Relaxed structures from a DFT study of the reaction O-HfCl3* + HCOOH → O-HfCl2(O2CH)* + HCl (co-reactant's ligand exchange; following O-H* + HfCl4 → O-HfCl3* + HCl; the grafted Hf is bonded to one O and one OH of the surface) on α-cristobalite SiO2(101) with 4.9 single silanols per nm²

They can include metastable forms and reference structures, such as a clean host or a free molecule. Learned potentials proposed many of the starting structures, and made any amorphous part.

A slab (CCl3H17HfO66Si32), relaxed in r2SCAN+rVV10 with the first 40 atoms held:
120
Lattice="12.8567 0 0 -2.0524 12.6918 0 0 0 25" pbc="T T F"
H 7.08 2.814 6
H 3.353 5.987 6
H -0.375 9.16 6
H 8.755 12.333 6
H 1.73 0.184 6.474
H 10.859 3.357 6.474
H 7.132 6.53 6.474
H 3.405 9.703 6.474
O 5.86 1.102 7.332
O 2.133 4.275 7.332
O 11.262 7.448 7.332
O 7.535 10.621 7.332
Si 6.589 2.542 7.355
Si 2.862 5.715 7.355
Si -0.866 8.888 7.355
Si 8.264 12.061 7.355
Si 2.254 0.295 7.843
O 9.267 0.518 7.774
Si 11.383 3.467 7.843
O 5.539 3.691 7.774
Si 7.656 6.64 7.843
O 1.812 6.864 7.774
Si 3.929 9.813 7.843
O 10.941 10.037 7.774
O 0 2.816 7.898
O 9.129 5.989 7.898
O 5.402 9.162 7.898
O 1.675 12.335 7.898
Si 5.232 0.017 8.345
O 2.383 1.84 8.29
Si 1.505 3.19 8.345
O 11.512 5.013 8.29
Si 10.634 6.363 8.345
O 7.785 8.186 8.29
Si 6.907 9.536 8.345
O 4.058 11.358 8.29
O 7.806 2.577 8.414
O 4.078 5.75 8.414
O 0.351 8.923 8.414
O 9.481 12.096 8.414
Si 1.655 8.067 8.827
Si 9.106 1.72 8.858
O 10.407 2.676 8.864
Si 5.375 4.891 8.853
O 6.68 5.845 8.863
O 2.951 9.027 8.863
Si 10.784 11.236 8.859
O -0.777 12.198 8.86
O 5.235 0.674 9.82
O 1.481 3.853 9.817
O 10.667 6.98 9.838
O 6.926 10.171 9.827
O 5.153 4.323 10.348
O 1.487 7.414 10.288
O 8.926 1.161 10.367
O 10.642 10.648 10.359
Si 4.562 0.489 11.272
O 0.083 2.212 11.299
Si 0.855 3.633 11.285
O 9.163 5.378 11.282
Si 9.984 6.772 11.282
O 5.497 8.53 11.297
Si 6.278 9.945 11.282
O 1.672 11.802 11.28
O 3.6 1.728 11.623
O 9.004 8.016 11.587
O 5.253 11.158 11.593
O -0.16 4.84 11.668
Si 1.988 7.739 11.78
Si 9.411 1.373 11.903
Si 5.67 4.534 11.869
Si -1.74 10.877 11.898
O 7.127 3.873 12.046
O 2.138 9.319 12.014
O 10.881 0.766 12.147
O 3.419 7.075 12.114
O 5.824 6.101 12.23
O -0.271 10.268 12.195
O -1.648 12.451 12.23
O 9.5 2.934 12.298
O 5.75 0.455 12.374
Si 12.431 1.133 12.409
O 2.047 3.708 12.364
Si 8.647 4.301 12.387
O 11.122 6.757 12.44
Si 4.967 7.458 12.393
O 7.451 9.99 12.394
Si 1.292 10.655 12.361
Si 5.018 12.302 12.706
O 8.36 0.563 12.848
Si 3.342 2.839 12.782
Si -0.334 6.024 12.754
O 0.868 7.101 12.756
Si 8.775 9.121 12.755
O 10.058 10.099 12.845
O 4.634 3.807 12.875
O 1.735 11.128 13.833
O -0.224 1.755 13.891
O 8.869 4.894 13.878
O 5.24 8.091 13.862
H 8.674 5.821 14.059
O 4.662 11.548 14.143
H 0.685 1.815 14.219
O 2.91 2.177 14.189
O 8.526 8.347 14.163
O -0.266 5.499 14.306
H 4.511 8.177 14.492
H 7.622 8.384 14.499
H 11.994 4.801 14.591
H 3.548 1.694 14.742
H 5.385 11.247 14.715
O 2.719 8.773 15.108
H 1.205 6.178 15.169
C 1.798 7.967 15.248
O 2.04 6.693 15.279
H 0.761 8.295 15.368
Hf 2.761 11.067 15.504
Cl 4.944 0.694 16.035
Cl 4.685 10.294 16.762
Cl 1.016 10.616 17.007

A slab (CCl3H17HfO66Si32), relaxed in r2SCAN+rVV10 with the first 40 atoms held:
120
Lattice="12.8567 0 0 -2.0524 12.6918 0 0 0 25" pbc="T T F"
H 7.08 2.814 6
H 3.353 5.987 6
H -0.375 9.16 6
H 8.755 12.333 6
H 1.73 0.184 6.474
H 10.859 3.357 6.474
H 7.132 6.53 6.474
H 3.405 9.703 6.474
O 5.86 1.102 7.332
O 2.133 4.275 7.332
O 11.262 7.448 7.332
O 7.535 10.621 7.332
Si 6.589 2.542 7.355
Si 2.862 5.715 7.355
Si -0.866 8.888 7.355
Si 8.264 12.061 7.355
Si 2.254 0.295 7.843
O 9.267 0.518 7.774
Si 11.383 3.467 7.843
O 5.539 3.691 7.774
Si 7.656 6.64 7.843
O 1.812 6.864 7.774
Si 3.929 9.813 7.843
O 10.941 10.037 7.774
O 0 2.816 7.898
O 9.129 5.989 7.898
O 5.402 9.162 7.898
O 1.675 12.335 7.898
Si 5.232 0.017 8.345
O 2.383 1.84 8.29
Si 1.505 3.19 8.345
O 11.512 5.013 8.29
Si 10.634 6.363 8.345
O 7.785 8.186 8.29
Si 6.907 9.536 8.345
O 4.058 11.358 8.29
O 7.806 2.577 8.414
O 4.078 5.75 8.414
O 0.351 8.923 8.414
O 9.481 12.096 8.414
Si 5.375 4.89 8.85
Si 1.65 8.063 8.842
Si 9.106 1.72 8.854
O 10.407 2.676 8.863
O 6.678 5.846 8.864
O 2.951 9.021 8.865
Si 10.786 11.239 8.856
O -0.775 12.2 8.86
O 5.231 0.677 9.82
O 1.524 3.866 9.803
O 10.631 7.001 9.829
O 6.922 10.166 9.831
O 5.166 4.294 10.335
O 1.456 7.437 10.318
O 8.93 1.149 10.36
O 10.655 10.669 10.363
O 0.057 2.24 11.231
Si 0.845 3.653 11.242
Si 4.56 0.481 11.271
O 9.186 5.407 11.326
Si 9.982 6.817 11.296
O 5.441 8.566 11.306
Si 6.271 9.953 11.287
O 1.709 11.768 11.275
O 3.578 1.704 11.633
O -0.162 4.872 11.566
O 8.996 8.053 11.624
O 5.258 11.184 11.592
Si 1.945 7.7 11.833
Si 9.423 1.394 11.887
Si 5.671 4.53 11.856
Si -1.741 10.928 11.9
O 7.128 3.883 12.073
O 3.403 7.067 12.12
O 2.081 9.28 12.112
O 10.89 0.785 12.151
O 9.522 2.959 12.243
O 5.819 6.106 12.166
O -0.282 10.316 12.23
O -1.625 12.508 12.214
O 5.752 0.475 12.374
Si 12.439 1.181 12.371
O 2.014 3.701 12.353
Si 8.649 4.314 12.401
O 11.166 6.837 12.401
Si 4.956 7.445 12.376
O 7.426 9.988 12.411
Si 1.288 10.661 12.385
Si -0.376 5.966 12.745
Si 5.032 12.338 12.69
O 8.368 0.6 12.846
Si 3.32 2.845 12.765
O 4.613 3.814 12.85
O 0.895 6.98 12.837
Si 8.784 9.172 12.789
O 10.033 10.193 12.841
O -0.178 1.862 13.829
O 1.753 11.209 13.833
O 8.723 4.903 13.904
O 5.257 7.949 13.889
O 4.692 11.587 14.147
H 0.728 1.829 14.172
O 2.888 2.208 14.186
O -0.639 5.233 14.167
H -0.405 4.302 14.253
H 9.575 5.177 14.259
H 4.59 8.478 14.346
O 8.649 8.512 14.254
H 7.825 8.061 14.463
H 3.538 1.753 14.748
H 5.434 11.354 14.729
H 2.581 6.966 15.01
O 2.839 8.976 15.038
C 2.258 7.939 15.386
Hf 2.816 11.209 15.474
Cl 4.989 0.829 16.008
O 1.258 7.879 16.194
H 1.033 8.795 16.523
Cl 4.669 10.462 16.842
Cl 1.033 10.773 17.014

A slab (CCl3H17HfO66Si32), relaxed in r2SCAN+rVV10 with the first 40 atoms held:
120
Lattice="12.8567 0 0 -2.0524 12.6918 0 0 0 25" pbc="T T F"
H 7.08 2.814 6
H 3.353 5.987 6
H -0.375 9.16 6
H 8.755 12.333 6
H 1.73 0.184 6.474
H 10.859 3.357 6.474
H 7.132 6.53 6.474
H 3.405 9.703 6.474
O 5.86 1.102 7.332
O 2.133 4.275 7.332
O 11.262 7.448 7.332
O 7.535 10.621 7.332
Si 6.589 2.542 7.355
Si 2.862 5.715 7.355
Si -0.866 8.888 7.355
Si 8.264 12.061 7.355
Si 2.254 0.295 7.843
O 9.267 0.518 7.774
Si 11.383 3.467 7.843
O 5.539 3.691 7.774
Si 7.656 6.64 7.843
O 1.812 6.864 7.774
Si 3.929 9.813 7.843
O 10.941 10.037 7.774
O 0 2.816 7.898
O 9.129 5.989 7.898
O 5.402 9.162 7.898
O 1.675 12.335 7.898
Si 5.232 0.017 8.345
O 2.383 1.84 8.29
Si 1.505 3.19 8.345
O 11.512 5.013 8.29
Si 10.634 6.363 8.345
O 7.785 8.186 8.29
Si 6.907 9.536 8.345
O 4.058 11.358 8.29
O 7.806 2.577 8.414
O 4.078 5.75 8.414
O 0.351 8.923 8.414
O 9.481 12.096 8.414
Si 1.646 8.064 8.847
Si 9.104 1.717 8.86
O 10.407 2.672 8.866
Si 5.377 4.894 8.857
O 6.683 5.845 8.863
O 2.953 9.016 8.865
Si 10.784 11.238 8.854
O -0.776 12.2 8.861
O 5.214 0.662 9.827
O 1.519 3.844 9.813
O 10.635 6.994 9.829
O 6.992 10.177 9.818
O 1.408 7.477 10.331
O 8.906 1.148 10.367
O 5.182 4.362 10.373
O 10.637 10.658 10.354
O 0.046 2.186 11.223
Si 0.834 3.601 11.246
O 5.537 8.461 11.156
Si 6.32 9.875 11.243
Si 4.565 0.418 11.282
O 9.238 5.313 11.286
Si 9.992 6.751 11.286
O 1.706 11.709 11.27
O 5.262 11.065 11.544
O -0.182 4.808 11.58
O 8.963 7.946 11.637
O 3.596 1.638 11.69
Si 9.38 1.326 11.909
Si 5.648 4.565 11.914
Si 1.914 7.684 11.852
Si 11.089 10.891 11.896
O 3.395 7.058 12.011
O 10.864 0.748 12.143
O 7.116 3.948 12.143
O 2.054 9.25 12.213
O -0.309 10.279 12.214
O -1.654 12.466 12.236
O 9.444 2.879 12.334
O 5.759 6.123 12.341
Si 4.916 7.497 12.302
O 5.78 0.363 12.354
Si 12.412 1.141 12.369
O 1.999 3.628 12.36
Si 8.665 4.293 12.417
O 11.168 6.801 12.393
O 7.425 9.897 12.415
Si 1.251 10.639 12.408
Si -0.385 5.916 12.748
Si 5.028 12.182 12.675
O 8.354 0.464 12.847
Si 3.317 2.802 12.791
O 0.901 6.895 12.834
Si 8.786 9.082 12.79
O 10.005 10.139 12.82
O 4.597 3.786 12.862
O 5.075 8.375 13.672
O -0.215 1.827 13.828
O 1.659 11.266 13.846
O 8.847 4.978 13.881
H 4.986 10.348 13.956
O 4.688 11.279 14.058
H 0.681 1.767 14.19
O 2.892 2.197 14.232
H 9.753 5.049 14.212
O -0.734 5.183 14.156
H -0.366 4.306 14.312
H 8.364 7.513 14.32
O 8.674 8.422 14.258
H 4.431 8.227 14.387
H 3.583 1.812 14.789
Cl 5.543 1.027 15.421
Hf 2.772 11.319 15.433
Cl 2.844 8.921 15.649
H 7.416 0.492 16.116
O 8.106 0.049 16.678
O 4.477 11.15 16.882
C 5.573 11.634 17.15
Cl 1.163 11.732 17.067
H 6.254 11.135 17.845

A slab (CCl3H17HfO66Si32), relaxed in r2SCAN+rVV10 with the first 40 atoms held:
120
Lattice="12.8567 0 0 -2.0524 12.6918 0 0 0 25" pbc="T T F"
H 7.08 2.814 6
H 3.353 5.987 6
H -0.375 9.16 6
H 8.755 12.333 6
H 1.73 0.184 6.474
H 10.859 3.357 6.474
H 7.132 6.53 6.474
H 3.405 9.703 6.474
O 5.86 1.102 7.332
O 2.133 4.275 7.332
O 11.262 7.448 7.332
O 7.535 10.621 7.332
Si 6.589 2.542 7.355
Si 2.862 5.715 7.355
Si -0.866 8.888 7.355
Si 8.264 12.061 7.355
Si 2.254 0.294 7.843
O 9.266 0.518 7.774
Si 11.383 3.467 7.843
O 5.539 3.691 7.774
Si 7.656 6.64 7.843
O 1.812 6.864 7.774
Si 3.929 9.813 7.843
O 10.942 10.037 7.774
O 0 2.816 7.898
O 9.129 5.989 7.898
O 5.402 9.162 7.898
O 1.675 12.335 7.898
Si 5.232 0.017 8.345
O 2.383 1.84 8.29
Si 1.505 3.19 8.345
O 11.512 5.013 8.29
Si 10.634 6.363 8.345
O 7.785 8.186 8.29
Si 6.907 9.536 8.345
O 4.058 11.358 8.29
O 7.806 2.577 8.414
O 4.078 5.75 8.414
O 0.351 8.923 8.414
O 9.48 12.096 8.414
Si 9.106 1.72 8.854
O 10.407 2.676 8.864
Si 5.377 4.89 8.85
O 6.677 5.849 8.863
Si 1.653 8.062 8.85
O 2.95 9.024 8.862
Si 10.783 11.238 8.856
O -0.777 12.198 8.861
O 5.219 0.679 9.819
O 1.508 3.86 9.807
O 10.638 7.011 9.824
O 6.92 10.189 9.819
O 5.191 4.284 10.336
O 1.495 7.442 10.334
O 8.927 1.148 10.359
O 10.623 10.668 10.36
Si 0.817 3.672 11.245
Si 4.521 0.509 11.263
O 0.018 2.263 11.255
O 9.149 5.423 11.283
Si 9.959 6.825 11.272
O 5.409 8.608 11.271
Si 6.23 9.999 11.258
O 1.634 11.818 11.268
O 3.563 1.759 11.604
O -0.184 4.903 11.552
O 8.967 8.064 11.586
O 5.23 11.237 11.551
Si 9.393 1.403 11.892
Si 5.653 4.563 11.863
Si 1.932 7.752 11.864
Si 11.07 10.932 11.9
O 5.783 6.148 12.119
O 2.034 9.34 12.083
O 10.855 0.803 12.188
O 9.495 2.975 12.226
O 7.113 3.95 12.162
O 3.391 7.157 12.227
O -0.333 10.323 12.232
O -1.676 12.511 12.208
O 5.705 0.492 12.375
Si 12.409 1.193 12.39
O 1.98 3.728 12.362
Si 8.657 4.345 12.398
O 11.119 6.854 12.403
Si 4.959 7.506 12.375
O 7.384 10.028 12.39
Si 1.231 10.706 12.383
Si -0.403 5.998 12.729
Si 8.72 9.18 12.738
Si 4.988 12.356 12.686
O 8.321 0.627 12.843
Si 3.297 2.876 12.758
O 4.579 3.862 12.847
O 0.861 7.01 12.83
O 9.981 10.184 12.839
O 1.672 11.277 13.824
O -0.183 1.851 13.853
O 8.885 4.975 13.878
O 5.265 8.061 13.872
O -0.713 5.256 14.144
H 6.193 8.097 14.147
O 4.654 11.573 14.118
H 0.73 1.816 14.178
O 2.874 2.217 14.17
H 9.786 4.938 14.222
O 8.343 8.469 14.153
H -0.313 4.394 14.304
H 8.87 7.725 14.458
H 3.53 1.756 14.725
H 5.392 11.284 14.675
H 2.787 7.038 15.043
O 2.784 9.056 15.001
C 3.099 7.975 15.509
Hf 2.737 11.206 15.459
Cl 4.997 0.853 15.938
O 3.765 7.821 16.6
H 4.09 8.715 16.914
Cl 4.703 10.627 16.908
Cl 1.083 10.739 17.038

A slab (CCl2H16HfO66Si32), relaxed in r2SCAN+rVV10 with the first 40 atoms held:
118
Lattice="12.8567 0 0 -2.0524 12.6918 0 0 0 25" pbc="T T F"
H 7.08 2.814 6
H 3.353 5.987 6
H -0.375 9.16 6
H 8.755 12.333 6
H 1.73 0.184 6.474
H 10.859 3.357 6.474
H 7.132 6.53 6.474
H 3.405 9.703 6.474
O 5.86 1.102 7.332
O 2.133 4.275 7.332
O 11.262 7.448 7.332
O 7.535 10.621 7.332
Si 6.589 2.542 7.355
Si 2.862 5.715 7.355
Si -0.866 8.888 7.355
Si 8.264 12.061 7.355
Si 2.254 0.295 7.843
O 9.267 0.518 7.774
Si 11.383 3.467 7.843
O 5.539 3.691 7.774
Si 7.656 6.64 7.843
O 1.812 6.864 7.774
Si 3.929 9.813 7.843
O 10.941 10.037 7.774
O 0 2.816 7.898
O 9.129 5.989 7.898
O 5.402 9.162 7.898
O 1.675 12.335 7.898
Si 5.232 0.017 8.345
O 2.383 1.84 8.29
Si 1.505 3.19 8.345
O 11.512 5.013 8.29
Si 10.634 6.363 8.345
O 7.785 8.186 8.29
Si 6.907 9.536 8.345
O 4.058 11.358 8.29
O 7.806 2.577 8.414
O 4.078 5.75 8.414
O 0.351 8.923 8.414
O 9.481 12.096 8.414
Si 1.646 8.063 8.846
Si 9.105 1.718 8.856
O 10.407 2.673 8.865
Si 5.378 4.895 8.853
O 6.681 5.847 8.863
O 2.951 9.017 8.866
Si 10.784 11.238 8.853
O -0.775 12.198 8.861
O 5.228 0.659 9.829
O 1.529 3.835 9.819
O 10.638 6.998 9.827
O 6.957 10.177 9.824
O 1.415 7.456 10.323
O 8.912 1.141 10.358
O 5.186 4.344 10.36
O 10.629 10.661 10.352
O 0.06 2.173 11.224
O 5.519 8.475 11.191
Si 4.572 0.422 11.281
Si 0.849 3.587 11.255
O 9.237 5.329 11.288
Si 9.999 6.761 11.289
Si 6.308 9.886 11.265
O 1.739 11.697 11.271
O -0.169 4.793 11.586
O 8.978 7.961 11.64
O 5.262 11.078 11.606
O 3.586 1.634 11.669
Si 1.928 7.654 11.841
Si 9.403 1.336 11.892
Si 5.67 4.549 11.893
Si -1.754 10.884 11.887
O 3.405 7.021 12.011
O 10.877 0.733 12.124
O 7.135 3.919 12.115
O 2.074 9.221 12.193
O -0.292 10.258 12.166
O -1.632 12.455 12.241
O 9.489 2.893 12.295
O 5.788 6.107 12.309
Si 4.924 7.47 12.315
O 5.773 0.403 12.375
Si 12.424 1.125 12.366
O 2.005 3.606 12.38
Si 8.677 4.287 12.403
O 11.182 6.796 12.389
O 7.437 9.905 12.415
Si 1.268 10.607 12.381
Si -0.378 5.905 12.749
Si 5.032 12.234 12.698
O 8.361 0.511 12.841
Si 3.338 2.791 12.788
O 4.617 3.778 12.844
O 0.913 6.881 12.832
Si 8.798 9.094 12.795
O 10.029 10.137 12.825
O 5.098 8.3 13.705
O -0.221 1.813 13.827
O 1.656 11.193 13.837
O 8.827 4.938 13.882
O 4.666 11.45 14.136
H 0.651 1.708 14.23
O 2.994 2.176 14.242
H 9.724 5.068 14.216
O -0.723 5.178 14.16
H 5.107 10.588 14.233
H -0.376 4.291 14.307
O 8.706 8.448 14.269
H 8.193 7.644 14.384
H 4.52 8.14 14.462
H 3.739 1.827 14.756
O 5.217 0.889 15.264
Hf 2.701 11.449 15.443
Cl 3.373 9.272 16.113
C 6.047 0.849 16.244
H 6.529 1.777 16.572
O 4.232 12.447 16.794
Cl 0.972 11.864 16.946

A slab (CCl2H16HfO66Si32), relaxed in r2SCAN+rVV10 with the first 40 atoms held:
118
Lattice="12.8567 0 0 -2.0524 12.6918 0 0 0 25" pbc="T T F"
H 7.08 2.814 6
H 3.353 5.987 6
H -0.375 9.16 6
H 8.755 12.333 6
H 1.73 0.184 6.474
H 10.859 3.357 6.474
H 7.132 6.53 6.474
H 3.405 9.703 6.474
O 5.86 1.102 7.332
O 2.133 4.275 7.332
O 11.262 7.448 7.332
O 7.535 10.621 7.332
Si 6.589 2.542 7.355
Si 2.862 5.715 7.355
Si -0.866 8.888 7.355
Si 8.264 12.061 7.355
Si 2.254 0.295 7.843
O 9.267 0.518 7.774
Si 11.383 3.467 7.843
O 5.539 3.691 7.774
Si 7.656 6.64 7.843
O 1.812 6.864 7.774
Si 3.929 9.813 7.843
O 10.941 10.037 7.774
O 0 2.816 7.898
O 9.129 5.989 7.898
O 5.402 9.162 7.898
O 1.675 12.335 7.898
Si 5.232 0.017 8.345
O 2.383 1.84 8.29
Si 1.505 3.19 8.345
O 11.512 5.013 8.29
Si 10.634 6.363 8.345
O 7.785 8.186 8.29
Si 6.907 9.536 8.345
O 4.058 11.358 8.29
O 7.806 2.577 8.414
O 4.078 5.75 8.414
O 0.351 8.923 8.414
O 9.481 12.096 8.414
Si 9.105 1.718 8.857
O 10.406 2.674 8.865
Si 5.378 4.893 8.852
O 6.68 5.849 8.863
Si 1.653 8.063 8.854
O 2.951 9.025 8.861
Si 10.78 11.237 8.853
O -0.776 12.194 8.862
O 5.22 0.671 9.824
O 1.504 3.831 9.823
O 10.642 7.005 9.825
O 6.955 10.194 9.811
O 1.498 7.464 10.347
O 10.586 10.659 10.35
O 8.909 1.149 10.361
O 5.193 4.331 10.355
O 5.434 8.559 11.197
Si 6.244 9.958 11.226
O 1.625 11.787 11.239
Si 4.52 0.476 11.265
O 0.009 2.222 11.27
Si 0.815 3.628 11.263
O 9.185 5.362 11.264
Si 9.965 6.783 11.267
O 5.226 11.178 11.514
O 3.574 1.726 11.629
O -0.18 4.862 11.575
O 8.944 7.998 11.583
Si 9.363 1.36 11.905
Si 5.652 4.581 11.889
Si 1.932 7.75 11.886
Si 11.039 10.892 11.889
O 2.03 9.336 12.144
O 10.832 0.761 12.174
O 7.112 3.962 12.168
O 5.784 6.156 12.226
O 3.404 7.172 12.218
O -0.358 10.276 12.172
O -1.701 12.465 12.229
O 9.461 2.924 12.281
O 5.7 0.427 12.382
Si 12.383 1.149 12.396
O 1.971 3.662 12.39
Si 8.663 4.322 12.403
O 11.12 6.828 12.398
Si 4.962 7.533 12.369
O 7.376 9.982 12.381
Si 1.19 10.694 12.363
Si -0.401 5.976 12.737
Si 8.706 9.121 12.729
Si 4.974 12.27 12.673
O 8.298 0.552 12.839
Si 3.312 2.848 12.78
O 4.579 3.853 12.849
O 0.861 6.982 12.824
O 9.967 10.122 12.831
O 5.311 8.245 13.804
O 1.547 11.331 13.801
O -0.231 1.795 13.867
O 8.905 4.999 13.864
O 4.62 11.373 14.043
H 6.245 8.185 14.068
O 8.316 8.397 14.138
H 5.082 10.519 14.1
H 0.662 1.719 14.231
O 2.955 2.195 14.214
H 9.807 4.943 14.209
O -0.741 5.251 14.154
H -0.274 4.44 14.375
H 8.757 7.57 14.361
H 3.666 1.817 14.756
O 2.776 9.135 15.107
Hf 2.67 11.325 15.38
Cl 5.413 0.907 15.734
C 3.672 9.056 15.995
H 4.032 8.083 16.342
O 4.143 10.127 16.487
Cl 1.055 11.233 17.056

A slab (CCl2H16HfO66Si32), relaxed in r2SCAN+rVV10 with the first 40 atoms held:
118
Lattice="12.8567 0 0 -2.0524 12.6918 0 0 0 25" pbc="T T F"
H 7.08 2.814 6
H 3.353 5.987 6
H -0.375 9.16 6
H 8.755 12.333 6
H 1.73 0.184 6.474
H 10.859 3.357 6.474
H 7.132 6.53 6.474
H 3.405 9.703 6.474
O 5.86 1.102 7.332
O 2.133 4.275 7.332
O 11.262 7.448 7.332
O 7.535 10.621 7.332
Si 6.589 2.542 7.355
Si 2.862 5.715 7.355
Si -0.866 8.888 7.355
Si 8.264 12.061 7.355
Si 2.254 0.295 7.843
O 9.267 0.518 7.774
Si 11.383 3.467 7.843
O 5.539 3.691 7.774
Si 7.656 6.64 7.843
O 1.812 6.864 7.774
Si 3.929 9.813 7.843
O 10.941 10.037 7.774
O 0 2.816 7.898
O 9.129 5.989 7.898
O 5.402 9.162 7.898
O 1.675 12.335 7.898
Si 5.232 0.017 8.345
O 2.383 1.84 8.29
Si 1.505 3.19 8.345
O 11.512 5.013 8.29
Si 10.634 6.363 8.345
O 7.785 8.186 8.29
Si 6.907 9.536 8.345
O 4.058 11.358 8.29
O 7.806 2.577 8.414
O 4.078 5.75 8.414
O 0.351 8.923 8.414
O 9.481 12.096 8.414
Si 1.648 8.062 8.849
Si 9.107 1.721 8.852
O 10.408 2.676 8.864
Si 5.378 4.891 8.851
O 6.678 5.849 8.862
O 2.95 9.021 8.864
Si 10.784 11.237 8.858
O -0.775 12.198 8.862
O 5.218 0.665 9.827
O 1.516 3.855 9.808
O 10.662 7.013 9.818
O 6.91 10.174 9.83
O 5.196 4.297 10.342
O 1.443 7.455 10.33
O 8.926 1.158 10.358
O 10.633 10.669 10.365
O 0.066 2.191 11.228
Si 0.83 3.62 11.241
O 9.165 5.387 11.228
Si 4.547 0.462 11.278
Si 9.971 6.793 11.253
O 5.426 8.568 11.285
Si 6.251 9.959 11.285
O 1.706 11.739 11.286
O 3.555 1.68 11.641
O -0.203 4.819 11.562
O 8.972 8.021 11.562
O 5.261 11.194 11.625
Si 9.408 1.403 11.887
Si 5.669 4.549 11.872
Si 1.918 7.674 11.861
Si 11.079 10.894 11.912
O 7.133 3.934 12.146
O 3.385 7.055 12.106
O 10.87 0.787 12.158
O 9.523 2.971 12.241
O 5.796 6.124 12.184
O 2.044 9.249 12.186
O -0.31 10.295 12.224
O -1.67 12.467 12.263
O 5.733 0.471 12.385
Si 12.422 1.159 12.382
O 1.994 3.675 12.355
Si 8.675 4.34 12.371
O 11.121 6.802 12.392
Si 4.921 7.467 12.37
O 7.412 9.966 12.409
Si 1.256 10.639 12.393
Si -0.419 5.924 12.731
Si 8.745 9.106 12.749
Si 5.023 12.345 12.731
O 8.344 0.636 12.845
Si 3.314 2.837 12.762
O 4.605 3.806 12.839
O 0.859 6.914 12.822
O 10.003 10.121 12.838
O -0.193 1.861 13.832
O 8.908 5.028 13.83
O 1.695 11.224 13.841
O 5.081 8.057 13.872
O -0.765 5.18 14.136
O 8.433 8.343 14.145
H 0.703 1.801 14.194
O 2.911 2.206 14.199
H 9.811 4.979 14.175
H 8.733 7.432 14.241
H 5.976 8.278 14.164
O 4.681 11.649 14.186
H -0.39 4.305 14.285
H 5.378 11.066 14.706
H 3.611 1.961 14.823
Hf 2.779 11.615 15.381
O 5.991 10.131 15.64
Cl 5.377 1.197 15.816
C 5.054 9.674 16.29
O 3.842 10.13 16.258
H 5.204 8.821 16.962
Cl 1.087 11.485 16.995

A slab (CCl2H16HfO66Si32), relaxed in r2SCAN+rVV10 with the first 40 atoms held:
118
Lattice="12.8567 0 0 -2.0524 12.6918 0 0 0 25" pbc="T T F"
H 7.08 2.814 6
H 3.353 5.987 6
H -0.375 9.16 6
H 8.755 12.333 6
H 1.73 0.184 6.474
H 10.859 3.357 6.474
H 7.132 6.53 6.474
H 3.405 9.703 6.474
O 5.86 1.102 7.332
O 2.133 4.275 7.332
O 11.262 7.448 7.332
O 7.535 10.621 7.332
Si 6.589 2.542 7.355
Si 2.862 5.715 7.355
Si -0.866 8.888 7.355
Si 8.264 12.061 7.355
Si 2.254 0.294 7.843
O 9.266 0.518 7.774
Si 11.383 3.467 7.843
O 5.539 3.691 7.774
Si 7.656 6.64 7.843
O 1.812 6.864 7.774
Si 3.929 9.813 7.843
O 10.942 10.037 7.774
O 0 2.816 7.898
O 9.129 5.989 7.898
O 5.402 9.162 7.898
O 1.675 12.335 7.898
Si 5.232 0.017 8.345
O 2.383 1.84 8.29
Si 1.505 3.19 8.345
O 11.512 5.013 8.29
Si 10.634 6.363 8.345
O 7.785 8.186 8.29
Si 6.907 9.536 8.345
O 4.058 11.358 8.29
O 7.806 2.577 8.414
O 4.078 5.75 8.414
O 0.351 8.923 8.414
O 9.48 12.096 8.414
Si 1.648 8.063 8.847
Si 9.106 1.718 8.854
O 10.407 2.674 8.865
Si 5.377 4.894 8.852
O 6.68 5.847 8.864
O 2.952 9.019 8.866
Si 10.784 11.238 8.853
O -0.775 12.198 8.861
O 5.231 0.662 9.828
O 1.527 3.84 9.817
O 10.63 6.998 9.829
O 6.95 10.183 9.823
O 1.431 7.458 10.327
O 8.917 1.135 10.354
O 5.182 4.329 10.352
O 10.631 10.66 10.352
O 0.059 2.186 11.229
O 5.521 8.484 11.202
Si 4.572 0.432 11.28
Si 0.849 3.6 11.255
O 9.228 5.35 11.312
Si 9.997 6.777 11.296
Si 6.303 9.899 11.266
O 1.742 11.706 11.272
O -0.165 4.809 11.588
O 8.985 7.986 11.645
O 5.257 11.091 11.61
O 3.585 1.643 11.664
Si 1.941 7.662 11.847
Si 9.414 1.342 11.885
Si 5.677 4.536 11.881
Si -1.745 10.89 11.885
O 3.416 7.033 12.037
O 10.884 0.733 12.125
O 7.139 3.898 12.099
O 2.086 9.231 12.192
O -0.284 10.263 12.165
O -1.621 12.463 12.229
O 9.506 2.901 12.271
O 5.805 6.098 12.274
Si 4.945 7.462 12.321
O 5.771 0.417 12.378
Si 12.431 1.13 12.366
O 2.009 3.62 12.377
Si 8.675 4.283 12.406
O 11.187 6.814 12.388
O 7.438 9.931 12.41
Si 1.274 10.614 12.38
Si 5.035 12.255 12.696
O 8.368 0.527 12.836
Si 3.338 2.799 12.783
O 4.622 3.78 12.842
Si -0.375 5.922 12.751
O 0.919 6.896 12.834
Si 8.797 9.122 12.796
O 10.04 10.148 12.831
O 5.167 8.244 13.73
O -0.212 1.806 13.831
O 1.663 11.2 13.838
O 8.797 4.894 13.901
O 4.675 11.494 14.149
H 0.666 1.714 14.224
O 2.989 2.181 14.236
H 9.683 5.087 14.233
O -0.721 5.203 14.165
H -0.358 4.326 14.329
O 8.685 8.492 14.277
H 5.184 10.684 14.312
H 7.968 7.876 14.45
H 4.542 8.152 14.461
H 3.732 1.834 14.754
O 5.183 0.9 15.29
Hf 2.702 11.454 15.445
Cl 3.423 9.284 16.094
C 6.018 0.865 16.266
H 6.485 1.798 16.601
O 4.226 12.462 16.803
Cl 0.975 11.813 16.962
